Relaxed structures from a DFT study of an O vacancy near the interface of amorphous HfO2 on amorphous InGaZnO4

They can include metastable forms and reference structures, such as a clean host or a free molecule. Learned potentials proposed many of the starting structures, and made any amorphous part.

A periodic cell (Ga20Hf40In20O159Zn20, charge +2), relaxed in HSE06:
259
Lattice="11 0 0 0 11 0 0 0 26.3517" pbc="T T T"
O 7.92 1.028 0.067
O 6.081 8.393 0.1
In 1.729 9.294 0.275
O 4.411 5.712 0.439
O 5.188 0.086 0.501
Ga 0.882 4.316 0.726
O 3.458 8.269 0.673
In 9.569 2.121 0.909
O 10.393 5.581 0.875
Zn 5.239 2.02 1.027
O 0.202 7.951 1.135
O 7.674 9.766 1.517
Zn 6.986 7.472 1.584
O 7.201 5.407 1.668
In 4.852 9.563 1.833
In 1.895 1.028 1.926
In 9.712 9.519 1.876
O 0.75 10.28 1.875
O 0.781 2.835 2.004
O 1.857 5.369 1.975
Zn 7.28 0.579 2.07
O 3.653 2.15 2.221
Ga 9.012 5.495 2.218
In 3.639 6.608 2.178
O 8.786 7.431 2.317
O 6.606 2.406 2.408
Ga 0.662 6.759 2.483
O 9.243 3.655 2.625
O 9.252 0.872 2.671
O 5.362 7.738 2.762
O 3.212 10.439 2.837
Zn 2.954 3.778 2.911
Zn 6.184 4.22 2.878
O 1.996 7.82 3.13
O 5.865 10.829 3.419
O 4.508 4.922 3.476
O 10.468 5.917 3.635
Ga 1.641 9.612 3.576
Zn 4.255 0.928 3.712
Zn 8.148 2.465 3.843
In 0.106 3.842 3.785
O 10.29 9.284 3.941
O 1.205 0.62 4.097
O 7.654 5.981 4.535
In 9.1 7.593 4.516
In 10.176 0.367 4.581
O 1.992 4.032 4.593
In 5.799 7.166 4.71
Ga 6.828 10.368 4.886
O 3.703 6.898 4.993
O 7.263 8.634 5.016
O 6.791 3.271 5.069
O 10.181 2.661 5.187
O 8.168 0.658 5.259
O 3.744 1.699 5.4
O 2.054 9.464 5.439
In 3.621 4.891 5.528
Ga 7.246 4.825 5.904
In 2.005 0.646 6.063
Zn 5.426 2.186 6.054
Ga 3.009 8.079 6.163
O 5.631 5.635 6.329
O 5.978 0.105 6.376
O 9.901 7.517 6.466
O 10.939 10.751 6.49
Zn 0.363 8.813 6.724
O 4.716 8.561 6.799
Ga 10.594 3.094 6.921
Ga 7.705 1.014 7.084
O 8.303 4.933 7.421
O 1.795 7.5 7.403
O 3.25 4.58 7.547
O 0.035 4.79 7.465
Ga 4.839 10.227 7.528
O 0.959 1.954 7.564
Ga 9.728 6.13 7.604
O 6.44 2.285 7.724
Zn 5.574 7.044 7.692
O 3.1 10.814 7.732
O 9.161 2.21 7.761
Zn 1.704 5.678 8.046
O 8.393 10.66 8.133
In 10.355 0.414 8.386
O 7.184 7.359 8.692
In 7.786 3.495 8.921
O 0.555 9.6 8.883
Zn 1.987 2.403 9.062
O 5.671 10.509 9.138
Ga 4.221 4.648 9.17
O 4.495 6.543 9.24
In 7.516 9.255 9.313
Ga 2.323 10.079 9.255
Zn 5.486 1.495 9.438
O 10.201 6.7 9.357
O 3.909 2.795 9.482
O 6.07 4.552 9.957
O 3.571 8.995 10.027
O 2.414 5.479 10.099
Ga 10.858 8.361 10.079
O 2.142 0.554 10.316
O 10.088 0.979 10.342
O 7.134 2.022 10.313
In 6.296 6.649 10.51
Ga 3.131 7.223 10.52
O 9.238 9.067 10.628
O 8.922 4.004 10.683
Ga 9.556 5.729 10.805
O 1.378 2.89 10.889
O 1.352 7.916 11.079
O 6.379 8.806 11.093
Ga 4.861 9.969 11.069
In 8.347 0.737 11.327
O 4.905 0.816 11.383
In 3.331 2.058 11.401
Zn 0.586 0.528 11.465
Ga 1.651 4.567 11.571
O 8.113 6.501 11.618
Zn 6.899 3.449 11.698
O 10.955 5.269 11.915
O 4.513 6.773 11.884
O 3.308 3.958 12.33
In 9.929 3.281 12.535
In 8.532 8.495 12.564
O 0.275 9.953 12.57
O 4.192 9.524 12.76
O 8.046 2.206 12.889
Ga 4.417 5.263 12.892
O 7.899 10.534 12.887
Ga 1.04 8.334 12.971
O 10.941 1.52 13.078
O 6.148 4.549 13.13
Zn 5.479 8.238 13.317
O 1.97 6.693 13.438
O 10.336 7.548 13.394
O 0.877 3.904 13.712
Zn 7.678 5.853 13.698
O 7.163 7.668 13.86
Zn 10.262 10.731 13.95
O 9.236 4.692 13.985
Hf 0.143 5.798 14.179
Zn 3.615 10.038 14.45
Hf 7.243 0.951 14.504
Hf 1.073 2.192 14.737
O 4.267 5.537 14.729
O 5.448 2.175 14.777
O 1.838 8.854 14.764
O 4.654 8.367 15.244
O 8.789 10.821 15.242
Hf 5.597 4.122 15.315
Hf 2.976 7.145 15.27
O 0.462 0.321 15.535
O 10.503 2.668 15.731
O 5.956 10.841 15.702
O 8.033 2.292 15.782
O 1.604 5.752 15.78
O 7.166 5.176 15.902
O 3.158 0.001 15.972
O 2.54 2.683 15.957
O 10.149 5.941 15.975
Hf 9.099 4.196 16.144
Hf 4.576 1.361 16.543
Hf 9.663 1.004 16.596
Hf 1.31 9.768 16.739
Hf 5.922 8.988 16.767
O 7.646 8.072 16.89
O 4.925 3.544 17.03
O 2.461 7.861 17.145
O 10.864 8.222 17.132
Hf 0.631 6.355 17.46
O 0.126 4.19 17.556
O 5.217 7.321 17.737
Hf 2.017 3.378 17.801
O 10.531 10.587 17.796
O 8.542 4.619 17.956
Hf 7.005 6.129 17.977
O 5.911 1.315 18.051
Hf 9.142 8.76 18.146
O 9.362 1.943 18.33
O 2.307 10.234 18.348
O 3.492 2.027 18.356
O 5.186 9.777 18.522
O 8.063 10.445 18.463
O 2.238 5.248 18.614
O 1.068 2.084 18.928
Hf 3.595 8.398 18.996
Hf 5.323 3.064 19.141
O 6.024 4.952 19.136
O 8.243 7.171 19.186
Hf 10.038 3.694 19.268
O 10.653 6.024 19.303
Hf 9.764 0.373 19.691
O 1.658 7.785 19.694
Hf 6.375 0.16 19.768
Hf 2.624 0.733 19.772
O 10.033 9.06 19.958
O 6.919 2.367 20.197
O 4.647 1.185 20.43
Hf 1.442 5.824 20.429
O 8.745 4.641 20.492
O 4.245 7.315 20.538
O 3.131 9.817 20.602
O 0.631 0.119 20.655
O 9.808 2.145 20.776
O 4.334 3.809 20.791
O 0.528 4.054 20.768
O 8.171 0.072 20.904
Hf 9.29 6.534 20.916
Hf 0.803 9.088 21.081
O 2.38 1.968 21.437
O 6.044 9.816 21.446
Hf 7.597 3.494 21.717
Hf 4.601 5.659 21.748
O 0.162 7.008 21.744
Hf 0.484 2.233 21.882
O 8.007 7.751 21.858
O 6.539 5.21 22.128
O 2.515 5.87 22.098
Hf 4.206 2.282 22.349
Hf 4.227 9.222 22.297
Hf 7.97 9.696 22.393
O 2.124 8.652 22.607
O 10.132 9.513 22.585
O 8.946 5.524 22.835
O 4.098 0.18 22.869
O 6.22 2.422 22.907
O 5.084 7.351 23.077
O 8.758 2.834 23.248
O 4.158 4.234 23.256
O 0.646 0.79 23.466
O 0.448 3.36 23.547
Hf 7.273 6.671 23.532
Hf 1.539 6.963 23.523
O 8.539 0.056 24.014
O 7.274 8.704 24.094
O 3.303 2.059 24.325
Hf 9.722 4.358 24.346
Hf 10.435 10.396 24.388
O 3.999 9.237 24.515
O 6.149 0.284 24.605
Hf 7.366 1.947 24.576
O 0.09 5.994 24.594
O 2.969 6.334 24.738
Hf 4.153 0.208 24.918
O 5.904 5.806 24.852
O 0.645 8.596 24.912
Hf 1.235 2.025 25.019
Hf 4.016 4.327 25.229
O 8.506 6.319 25.223
Hf 4.615 7.403 25.328
O 8.255 3.571 25.585
O 5.574 3.073 25.778
Hf 7.317 9.987 25.781
O 10.822 0.771 25.929
O 10.759 3.299 25.944
Hf 10.156 7.239 25.87
O 9.326 9.212 25.889
O 2.276 3.661 26.029
O 2.395 0.341 26.143
Zn 6.874 4.79 26.22

A periodic cell (Ga20Hf40In20O159Zn20, charge +1, net moment 1 μB), relaxed in HSE06:
259
Lattice="11 0 0 0 11 0 0 0 26.3517" pbc="T T T"
O 7.901 1.069 0.061
O 6.057 8.413 0.105
In 1.712 9.322 0.249
O 4.363 5.726 0.424
O 5.184 0.091 0.481
Ga 0.86 4.323 0.717
O 3.431 8.287 0.657
In 9.575 2.115 0.919
O 10.387 5.598 0.87
Zn 5.222 2.027 1.01
O 0.192 7.966 1.127
O 7.671 9.788 1.512
Zn 6.969 7.476 1.579
O 7.186 5.412 1.672
In 4.841 9.566 1.815
In 1.887 1.033 1.923
In 9.702 9.517 1.877
O 0.74 10.291 1.865
O 0.749 2.828 1.987
O 1.841 5.361 1.977
Zn 7.267 0.592 2.071
O 3.64 2.153 2.216
Ga 9.002 5.501 2.213
In 3.627 6.61 2.177
O 8.77 7.437 2.317
O 6.591 2.411 2.395
Ga 0.65 6.762 2.468
O 9.234 3.663 2.635
O 9.241 0.884 2.685
O 5.346 7.743 2.766
O 3.207 10.442 2.826
Zn 2.957 3.788 2.905
Zn 6.188 4.218 2.896
O 1.987 7.822 3.115
O 5.859 10.831 3.412
O 4.508 4.912 3.474
O 10.462 5.92 3.628
Ga 1.642 9.613 3.577
Zn 4.247 0.93 3.713
Zn 8.145 2.452 3.845
In 0.1 3.841 3.792
O 10.28 9.281 3.936
O 1.212 0.597 4.106
O 7.652 5.965 4.535
In 9.095 7.584 4.519
In 10.182 0.358 4.601
O 1.992 4.017 4.587
In 5.784 7.151 4.719
Ga 6.828 10.357 4.872
O 3.684 6.854 4.979
O 7.258 8.621 4.996
O 6.79 3.248 5.072
O 10.209 2.634 5.199
O 8.17 0.637 5.265
O 3.745 1.685 5.409
O 2.058 9.433 5.437
In 3.626 4.85 5.55
Ga 7.253 4.804 5.907
In 2.013 0.615 6.089
Zn 5.431 2.15 6.082
Ga 3.003 8.037 6.156
O 5.633 5.611 6.317
O 5.977 0.068 6.368
O 9.903 7.488 6.463
O 10.951 10.729 6.503
Zn 0.369 8.782 6.748
O 4.728 8.494 6.781
Ga 10.627 3.041 6.945
Ga 7.716 0.964 7.102
O 0.059 4.753 7.438
O 8.314 4.893 7.42
O 1.803 7.436 7.394
Ga 4.86 10.161 7.52
O 0.985 1.91 7.614
O 3.29 4.505 7.57
Ga 9.752 6.082 7.588
O 6.45 2.232 7.742
Zn 5.549 6.973 7.722
O 3.119 10.739 7.723
O 9.179 2.162 7.772
Zn 1.734 5.609 8.068
O 8.428 10.597 8.116
In 10.376 0.379 8.425
O 7.172 7.305 8.707
In 7.795 3.445 8.935
O 0.569 9.535 8.861
O 5.71 10.435 9.112
Zn 2.015 2.273 9.174
Ga 4.197 4.538 9.253
O 4.511 6.44 9.273
O 10.224 6.66 9.338
In 7.547 9.201 9.304
Ga 2.342 10.008 9.254
Zn 5.458 1.439 9.493
O 3.893 2.709 9.621
O 6.101 4.478 9.996
O 3.606 8.917 9.998
O 2.387 5.422 10.088
Ga 10.886 8.309 10.075
O 2.137 0.482 10.293
O 7.155 1.959 10.32
O 10.066 0.897 10.393
In 6.324 6.583 10.533
Ga 3.148 7.152 10.525
O 8.997 3.952 10.63
O 9.268 9.005 10.634
Ga 9.602 5.681 10.787
O 1.269 2.795 10.934
O 1.381 7.885 11.083
O 6.452 8.781 11.116
Ga 4.896 9.883 11.056
O 4.983 0.706 11.358
In 8.312 0.669 11.378
Zn 0.61 0.577 11.51
Ga 1.679 4.45 11.582
O 8.154 6.425 11.62
In 3.303 1.845 11.667
Zn 6.803 3.356 11.716
O 10.994 5.242 11.909
O 4.546 6.749 11.886
O 3.414 3.961 12.178
In 9.928 3.231 12.459
In 8.566 8.431 12.564
O 0.376 9.973 12.605
O 4.189 9.427 12.735
O 7.992 2.163 12.911
Ga 4.445 5.229 12.891
Ga 1.07 8.319 12.967
O 8.132 10.504 13.032
O 6.16 4.515 13.145
O 10.865 1.538 13.177
Zn 5.489 8.175 13.341
O 10.386 7.507 13.366
O 2.005 6.688 13.477
O 1.099 3.896 13.613
Zn 7.745 5.784 13.69
O 7.189 7.619 13.835
Zn 10.282 10.708 13.949
O 9.384 4.606 13.974
Hf 0.206 5.736 14.128
Zn 3.554 9.995 14.373
Hf 1.396 2.147 14.513
Hf 7.457 0.977 14.636
O 4.28 5.548 14.721
O 1.839 8.815 14.788
O 5.702 2.267 15.073
Hf 2.971 7.094 15.305
O 4.647 8.314 15.255
Hf 5.671 4.245 15.399
O 8.991 10.896 15.404
O 0.688 0.323 15.494
O 8.485 2.364 15.721
O 7.342 5.204 15.659
O 6.087 10.831 15.705
O 2.918 2.637 15.774
O 1.642 5.62 15.845
O 0.157 2.793 15.905
O 10.198 6.018 15.909
O 3.316 10.84 16.011
Hf 9.162 4.295 16.188
Hf 4.572 1.292 16.525
Hf 10.031 1.157 16.59
Hf 1.279 9.718 16.723
Hf 5.863 9.017 16.761
O 7.528 8.024 16.93
O 10.799 8.243 17.141
O 2.388 7.837 17.153
O 5.387 4.255 17.325
Hf 1.801 3.371 17.466
Hf 0.585 6.392 17.459
O 10.876 4.31 17.635
O 5.087 7.386 17.833
O 10.504 10.592 17.797
O 5.877 1.463 18.04
O 8.299 4.616 17.952
Hf 9.04 8.736 18.149
O 3.493 2.289 18.223
Hf 6.753 6.099 18.161
O 9.342 1.949 18.305
O 2.285 10.253 18.315
O 5.123 9.896 18.481
O 7.966 10.386 18.547
O 1.058 1.975 18.599
O 2.098 5.142 18.552
Hf 3.542 8.492 19.004
Hf 5.231 3.204 19.164
O 8.121 7.178 19.215
Hf 9.839 3.741 19.303
O 10.582 6.121 19.315
Hf 6.323 0.237 19.745
Hf 9.683 0.376 19.653
Hf 2.565 0.832 19.666
O 5.835 5.281 19.687
O 1.661 7.766 19.686
O 9.988 9.007 19.957
O 6.843 2.492 20.183
O 4.558 1.262 20.344
Hf 1.375 5.766 20.382
O 8.635 4.738 20.522
O 0.553 0.161 20.587
O 4.265 7.577 20.632
O 3.01 9.914 20.589
O 9.736 2.161 20.744
O 0.422 4.024 20.711
O 4.178 3.817 20.792
O 8.109 0.156 20.914
Hf 9.251 6.636 20.926
Hf 0.8 9.119 21.037
O 2.281 1.991 21.363
O 5.995 9.906 21.424
Hf 4.663 5.713 21.597
O 0.155 7.015 21.738
Hf 7.521 3.546 21.756
Hf 0.397 2.223 21.877
O 7.936 7.812 21.869
O 2.542 5.926 21.983
Hf 4.19 9.22 22.245
Hf 4.126 2.322 22.323
O 6.504 5.212 22.276
Hf 7.909 9.763 22.389
O 2.085 8.68 22.587
O 10.082 9.555 22.56
O 4.049 0.218 22.835
O 8.937 5.598 22.842
O 6.159 2.425 22.89
O 5.084 7.382 23.073
O 8.722 2.869 23.235
O 4.141 4.276 23.209
O 0.61 0.806 23.449
O 0.407 3.38 23.523
Hf 1.534 6.962 23.452
Hf 7.243 6.721 23.561
O 8.512 0.1 24.012
O 7.241 8.763 24.102
O 3.251 2.099 24.289
Hf 9.69 4.403 24.336
Hf 10.401 10.405 24.372
O 3.972 9.264 24.488
O 6.122 0.313 24.589
Hf 7.327 1.983 24.574
O 0.092 6.014 24.576
O 2.955 6.343 24.691
Hf 4.126 0.231 24.87
O 5.885 5.853 24.883
O 0.626 8.621 24.889
Hf 1.2 2.05 25.003
Hf 3.982 4.358 25.174
O 8.499 6.363 25.233
Hf 4.58 7.428 25.313
O 8.207 3.625 25.551
O 5.538 3.086 25.755
Hf 7.287 10.021 25.783
O 10.804 0.782 25.917
O 10.719 3.317 25.932
Hf 10.161 7.265 25.852
O 9.307 9.233 25.877
O 2.24 3.686 25.996
O 2.382 0.371 26.122
Zn 6.819 4.8 26.234

A periodic cell (Ga20Hf40In20O159Zn20), relaxed in HSE06:
259
Lattice="11 0 0 0 11 0 0 0 26.3517" pbc="T T T"
O 7.883 1.076 0.056
O 6.047 8.418 0.107
In 1.704 9.332 0.248
O 4.348 5.743 0.422
O 5.172 0.094 0.464
Ga 0.854 4.332 0.716
O 3.425 8.299 0.651
In 9.553 2.137 0.92
O 10.369 5.602 0.867
Zn 5.217 2.03 1.01
O 0.187 7.976 1.119
O 7.662 9.797 1.508
Zn 6.973 7.505 1.596
O 7.181 5.431 1.692
In 4.831 9.581 1.814
In 1.875 1.045 1.931
In 9.695 9.54 1.886
O 0.731 10.306 1.856
O 0.741 2.842 1.985
O 1.838 5.378 1.959
Zn 7.266 0.602 2.074
O 3.636 2.154 2.207
Ga 8.996 5.517 2.233
In 3.633 6.617 2.2
O 8.78 7.459 2.315
O 6.603 2.424 2.372
Ga 0.651 6.773 2.46
O 9.247 0.882 2.677
O 9.228 3.672 2.654
O 5.348 7.765 2.771
O 3.199 10.452 2.822
Zn 2.95 3.792 2.89
Zn 6.2 4.219 2.933
O 1.982 7.841 3.099
O 4.499 4.907 3.449
O 5.853 10.852 3.405
O 10.466 5.932 3.623
Ga 1.629 9.627 3.585
Zn 4.231 0.935 3.726
In 0.096 3.849 3.809
Zn 8.141 2.45 3.862
O 10.3 9.3 3.937
O 1.223 0.612 4.109
O 7.675 5.99 4.53
In 9.116 7.602 4.533
In 10.196 0.379 4.623
O 1.994 4.032 4.566
In 5.794 7.201 4.737
O 3.681 6.86 4.933
Ga 6.836 10.391 4.865
O 6.767 3.283 5.046
O 7.286 8.659 4.968
O 10.232 2.632 5.223
O 8.176 0.678 5.258
O 3.747 1.698 5.415
O 2.053 9.439 5.431
In 3.638 4.859 5.531
Ga 7.266 4.824 5.9
In 2.014 0.636 6.123
Zn 5.425 2.16 6.122
Ga 3.004 8.034 6.129
O 5.649 5.645 6.278
O 5.985 0.086 6.355
O 9.914 7.5 6.476
O 10.964 10.761 6.519
O 4.753 8.491 6.711
Zn 0.383 8.802 6.768
Ga 10.662 3.034 6.979
Ga 7.744 0.972 7.12
O 0.077 4.767 7.395
O 8.327 4.885 7.407
O 1.819 7.424 7.37
O 3.329 4.498 7.532
Ga 4.877 10.147 7.498
Ga 9.759 6.077 7.589
O 1.009 1.912 7.675
O 6.486 2.236 7.744
Zn 5.552 6.978 7.707
O 3.131 10.703 7.703
O 9.208 2.171 7.811
Zn 1.761 5.584 8.053
O 8.479 10.597 8.096
In 10.408 0.404 8.486
O 7.186 7.32 8.667
O 0.573 9.523 8.835
In 7.813 3.455 8.963
O 5.755 10.406 9.063
O 4.523 6.411 9.226
Zn 2.01 2.262 9.329
Ga 4.208 4.495 9.258
O 10.191 6.625 9.348
In 7.583 9.207 9.289
Ga 2.349 10.013 9.253
Zn 5.474 1.437 9.537
O 3.906 2.679 9.595
O 3.625 8.898 9.945
O 6.142 4.488 9.963
O 2.378 5.408 10.021
Ga 10.869 8.278 10.024
O 2.147 0.48 10.294
O 7.193 1.969 10.358
O 10.072 0.808 10.488
In 6.349 6.58 10.489
Ga 3.162 7.124 10.453
O 9.282 8.981 10.646
O 8.958 3.956 10.726
O 0.911 2.904 10.859
Ga 9.619 5.668 10.857
O 1.382 7.872 11.008
Ga 4.93 9.803 11.036
O 6.51 8.765 11.103
O 5.144 0.595 11.335
In 8.285 0.634 11.44
Zn 0.687 0.582 11.569
Ga 1.724 4.383 11.558
O 8.143 6.428 11.639
Zn 6.996 3.4 11.765
O 4.571 6.783 11.802
O 0.075 5.323 11.913
In 3.476 1.637 11.958
O 3.498 4.018 11.996
In 10.188 3.151 12.41
In 8.553 8.425 12.593
O 4.161 9.349 12.696
O 0.486 9.965 12.668
Ga 4.469 5.262 12.794
Ga 1.012 8.258 12.854
O 8.178 2.135 12.968
O 8.194 10.492 13.137
O 6.136 4.48 13.151
O 0.135 1.504 13.32
O 10.365 7.491 13.348
Zn 5.46 8.172 13.387
O 1.983 6.798 13.527
O 1.234 3.873 13.551
Zn 7.693 5.755 13.648
O 9.404 4.597 13.906
O 7.152 7.611 13.861
Hf 0.258 5.656 14.078
Zn 10.464 10.716 14.063
Zn 3.419 10.016 14.275
Hf 1.825 1.969 14.474
O 4.316 5.783 14.596
Hf 7.689 1.024 14.71
O 1.846 8.89 14.95
O 3.348 0.652 15.178
O 6.035 2.377 15.175
Hf 2.942 7.171 15.341
O 4.559 8.526 15.34
Hf 5.418 4.282 15.411
O 9.198 0.01 15.52
O 0.814 0.24 15.603
O 7.185 5.226 15.636
O 8.841 2.448 15.733
O 3.465 3.139 15.748
O 1.677 5.602 15.841
O 10.203 6.023 15.84
O 6.154 10.898 15.761
O 0.729 2.719 15.916
Hf 8.99 4.436 16.105
Hf 4.76 1.427 16.43
Hf 10.351 1.333 16.693
Hf 5.889 9.072 16.783
Hf 1.111 9.602 16.804
O 7.501 7.986 16.954
O 2.284 7.767 17.227
O 10.675 8.165 17.196
Hf 1.956 3.45 17.383
O 5.411 4.36 17.389
Hf 0.519 6.314 17.416
O 10.818 4.236 17.526
O 5.032 7.421 17.809
O 10.508 10.594 17.868
O 8.259 4.673 17.953
O 5.942 1.514 18.067
Hf 6.683 6.103 18.147
O 2.454 10.306 18.073
O 3.534 2.291 18.164
Hf 8.973 8.712 18.209
O 9.342 1.937 18.349
O 1.095 1.948 18.434
O 2.054 5.171 18.543
O 5.127 9.921 18.482
O 7.914 10.367 18.586
Hf 3.51 8.499 18.97
Hf 5.242 3.233 19.181
Hf 9.826 3.771 19.262
O 10.55 6.074 19.294
O 8.061 7.173 19.251
Hf 2.563 0.844 19.571
Hf 9.632 0.396 19.662
O 5.793 5.328 19.725
O 1.622 7.817 19.712
Hf 6.305 0.258 19.752
O 9.937 8.935 20.006
O 6.834 2.536 20.218
O 4.543 1.285 20.316
Hf 1.345 5.793 20.373
O 0.528 0.162 20.524
O 8.627 4.745 20.515
O 2.97 9.948 20.515
O 4.23 7.606 20.62
O 0.433 4.019 20.668
O 9.724 2.186 20.764
O 4.141 3.83 20.78
O 8.073 0.181 20.942
Hf 9.222 6.648 20.92
Hf 0.752 9.142 21.053
O 2.269 1.978 21.296
O 5.972 9.905 21.427
Hf 4.642 5.73 21.589
O 0.127 7 21.743
Hf 7.533 3.577 21.782
Hf 0.399 2.24 21.855
O 7.926 7.816 21.895
O 2.519 5.941 21.973
Hf 4.161 9.223 22.213
Hf 4.104 2.329 22.298
O 6.477 5.223 22.286
Hf 7.879 9.773 22.402
O 2.065 8.695 22.571
O 10.069 9.571 22.559
O 4.023 0.221 22.809
O 8.9 5.571 22.842
O 6.133 2.445 22.89
O 5.06 7.392 23.059
O 4.113 4.285 23.201
O 8.693 2.872 23.281
O 0.595 0.815 23.432
Hf 1.515 6.973 23.447
O 0.387 3.391 23.509
Hf 7.221 6.724 23.564
O 8.489 0.089 24.02
O 7.205 8.767 24.108
O 3.224 2.097 24.26
Hf 9.669 4.411 24.355
Hf 10.382 10.419 24.375
O 3.951 9.27 24.471
O 6.1 0.324 24.575
Hf 7.277 2.014 24.594
O 0.072 6.026 24.572
O 2.939 6.356 24.685
Hf 4.104 0.236 24.849
O 5.861 5.857 24.884
O 0.612 8.631 24.884
Hf 1.184 2.057 24.989
Hf 3.971 4.377 25.166
O 8.484 6.369 25.229
Hf 4.563 7.446 25.317
O 8.192 3.64 25.591
O 5.523 3.087 25.74
Hf 7.269 10.034 25.781
O 10.786 0.796 25.906
O 10.712 3.324 25.929
Hf 10.146 7.277 25.855
O 9.291 9.238 25.873
O 2.231 3.694 25.983
O 2.368 0.381 26.107
Zn 6.806 4.834 26.254
